Relaxed structures: SrTe2

Films of SrTe2 with (100) faces were cut to different thicknesses. Each has the bulk's composition, and bare surfaces. The in-plane lattice was held at the bulk's, and all atoms relaxed.

SrTe2 (I4/mcm), relaxed in HSE06:
{"group": "I4/mcm", "cell": {"a": 7.033, "c": 8.469}, "sites": [["Sr", "4a", 0, 0, 0.25], ["Te", "8h", 0.1394, 0.3606, 0]]}

The (100) surface of SrTe2 (I4/mcm), 3.5 Å film, relaxed in HSE06:
6
Lattice="7.0352 0 0 0 8.4679 0 0 0 14.9802" pbc="T T F"
Te 1.08 0 6.608
Te 5.956 4.234 6.608
Sr 3.518 2.117 7.49
Sr 3.518 6.351 7.49
Te 5.956 0 8.373
Te 1.08 4.234 8.373

The (100) surface of SrTe2 (I4/mcm), 3.5 Å film, relaxed in PBEsol:
6
Lattice="6.9167 0 0 0 8.3688 0 0 0 14.9802" pbc="T T F"
Te 1.06 0 6.587
Te 5.857 4.184 6.587
Sr 3.458 2.092 7.49
Sr 3.458 6.277 7.49
Te 5.857 0 8.393
Te 1.06 4.184 8.393

The (100) surface of SrTe2 (I4/mcm), 3.5 Å film, relaxed in r2SCAN:
6
Lattice="7.0655 0 0 0 8.4678 0 0 0 14.9802" pbc="T T F"
Te 1.096 0 6.616
Te 5.97 4.234 6.616
Sr 3.533 2.117 7.49
Sr 3.533 6.351 7.49
Te 5.97 0 8.364
Te 1.096 4.234 8.364

The (100) surface of SrTe2 (I4/mcm), 6.9 Å film, relaxed in HSE06:
12
Lattice="7.0352 0 0 0 8.4679 0 0 0 18.4388" pbc="T T F"
Te 1.314 0 6.333
Te 5.721 4.234 6.333
Sr 3.518 2.117 7.735
Sr 3.518 6.351 7.735
Te 6.289 0 8.194
Te 0.746 4.234 8.194
Te 2.771 0 10.245
Te 4.264 4.234 10.245
Sr 0 2.117 10.704
Sr 0 6.351 10.704
Te 4.831 0 12.106
Te 2.204 4.234 12.106

The (100) surface of SrTe2 (I4/mcm), 6.9 Å film, relaxed in PBEsol:
12
Lattice="6.9167 0 0 0 8.3688 0 0 0 18.4388" pbc="T T F"
Te 1.266 0 6.366
Te 5.65 4.184 6.366
Sr 3.458 2.092 7.719
Sr 3.458 6.277 7.719
Te 6.143 0 8.261
Te 0.774 4.184 8.261
Te 2.684 0 10.178
Te 4.233 4.184 10.178
Sr 0 2.092 10.72
Sr 0 6.277 10.72
Te 4.725 0 12.073
Te 2.192 4.184 12.073

The (100) surface of SrTe2 (I4/mcm), 6.9 Å film, relaxed in r2SCAN:
12
Lattice="7.0655 0 0 0 8.4678 0 0 0 18.4388" pbc="T T F"
Te 1.319 0 6.326
Te 5.747 4.234 6.326
Sr 3.533 2.117 7.733
Sr 3.533 6.351 7.733
Te 6.303 0 8.192
Te 0.763 4.234 8.192
Te 2.77 0 10.247
Te 4.296 4.234 10.247
Sr 0 2.117 10.706
Sr 0 6.351 10.706
Te 4.852 0 12.113
Te 2.214 4.234 12.113

The (100) surface of SrTe2 (I4/mcm), 10.4 Å film, relaxed in HSE06:
18
Lattice="7.0352 0 0 0 8.4679 0 0 0 21.8975" pbc="T T F"
Te 1.183 0 6.353
Te 5.852 4.234 6.353
Sr 3.518 2.117 7.597
Sr 3.518 6.351 7.597
Te 6.187 0 8.262
Te 0.848 4.234 8.262
Te 2.539 0 9.974
Te 4.496 4.234 9.974
Sr 0 2.117 10.949
Sr 0 6.351 10.949
Te 4.496 0 11.923
Te 2.539 4.234 11.923
Te 0.848 0 13.635
Te 6.187 4.234 13.635
Sr 3.518 2.117 14.3
Sr 3.518 6.351 14.3
Te 5.852 0 15.544
Te 1.183 4.234 15.544

The (100) surface of SrTe2 (I4/mcm), 10.4 Å film, relaxed in PBEsol:
18
Lattice="6.9167 0 0 0 8.3688 0 0 0 21.8975" pbc="T T F"
Te 1.134 0 6.458
Te 5.783 4.184 6.458
Sr 3.458 2.092 7.608
Sr 3.458 6.277 7.608
Te 5.998 0 8.357
Te 0.919 4.184 8.357
Te 2.506 0 9.926
Te 4.411 4.184 9.926
Sr 0 2.092 10.949
Sr 0 6.277 10.949
Te 4.411 0 11.972
Te 2.506 4.184 11.972
Te 0.919 0 13.541
Te 5.998 4.184 13.541
Sr 3.458 2.092 14.289
Sr 3.458 6.277 14.289
Te 5.783 0 15.44
Te 1.134 4.184 15.44

The (100) surface of SrTe2 (I4/mcm), 10.4 Å film, relaxed in r2SCAN:
18
Lattice="7.0655 0 0 0 8.4678 0 0 0 21.8975" pbc="T T F"
Te 1.186 0 6.343
Te 5.879 4.234 6.343
Sr 3.533 2.117 7.583
Sr 3.533 6.351 7.583
Te 6.195 0 8.253
Te 0.871 4.234 8.253
Te 2.552 0 9.96
Te 4.513 4.234 9.96
Sr 0 2.117 10.949
Sr 0 6.351 10.949
Te 4.513 0 11.937
Te 2.552 4.234 11.937
Te 0.871 0 13.645
Te 6.195 4.234 13.645
Sr 3.533 2.117 14.315
Sr 3.533 6.351 14.315
Te 5.879 0 15.555
Te 1.186 4.234 15.555

The (100) surface of SrTe2 (I4/mcm), 13.8 Å film, relaxed in HSE06:
24
Lattice="7.0352 0 0 0 8.4679 0 0 0 25.3562" pbc="T T F"
Te 1.205 0 6.337
Te 5.83 4.234 6.337
Sr 3.518 2.117 7.58
Sr 3.518 6.351 7.58
Te 6.187 0 8.217
Te 0.848 4.234 8.217
Te 2.614 0 9.978
Te 4.421 4.234 9.978
Sr 0 2.117 10.856
Sr 0 6.351 10.856
Te 4.555 0 11.953
Te 2.48 4.234 11.953
Te 1.037 0 13.403
Te 5.998 4.234 13.403
Sr 3.518 2.117 14.5
Sr 3.518 6.351 14.5
Te 6.132 0 15.379
Te 0.903 4.234 15.379
Te 2.669 0 17.14
Te 4.366 4.234 17.14
Sr 0 2.117 17.776
Sr 0 6.351 17.776
Te 4.723 0 19.019
Te 2.312 4.234 19.019

The (100) surface of SrTe2 (I4/mcm), 13.8 Å film, relaxed in PBEsol:
24
Lattice="6.9167 0 0 0 8.3688 0 0 0 25.3562" pbc="T T F"
Te 1.164 0 6.473
Te 5.752 4.184 6.473
Sr 3.458 2.092 7.631
Sr 3.458 6.277 7.631
Te 6.001 0 8.336
Te 0.916 4.184 8.336
Te 2.57 0 9.978
Te 4.347 4.184 9.978
Sr 0 2.092 10.888
Sr 0 6.277 10.888
Te 4.503 0 12.007
Te 2.414 4.184 12.007
Te 1.044 0 13.349
Te 5.873 4.184 13.349
Sr 3.458 2.092 14.468
Sr 3.458 6.277 14.468
Te 6.028 0 15.378
Te 0.888 4.184 15.378
Te 2.543 0 17.02
Te 4.374 4.184 17.02
Sr 0 2.092 17.725
Sr 0 6.277 17.725
Te 4.623 0 18.884
Te 2.294 4.184 18.884

The (100) surface of SrTe2 (I4/mcm), 13.8 Å film, relaxed in r2SCAN:
24
Lattice="7.0655 0 0 0 8.4678 0 0 0 25.3562" pbc="T T F"
Te 1.21 0 6.319
Te 5.856 4.234 6.319
Sr 3.533 2.117 7.559
Sr 3.533 6.351 7.559
Te 6.195 0 8.199
Te 0.871 4.234 8.199
Te 2.624 0 9.957
Te 4.441 4.234 9.957
Sr 0 2.117 10.849
Sr 0 6.351 10.849
Te 4.576 0 11.953
Te 2.489 4.234 11.953
Te 1.043 0 13.403
Te 6.022 4.234 13.403
Sr 3.533 2.117 14.508
Sr 3.533 6.351 14.508
Te 6.157 0 15.399
Te 0.908 4.234 15.399
Te 2.662 0 17.157
Te 4.403 4.234 17.157
Sr 0 2.117 17.798
Sr 0 6.351 17.798
Te 4.742 0 19.037
Te 2.323 4.234 19.037
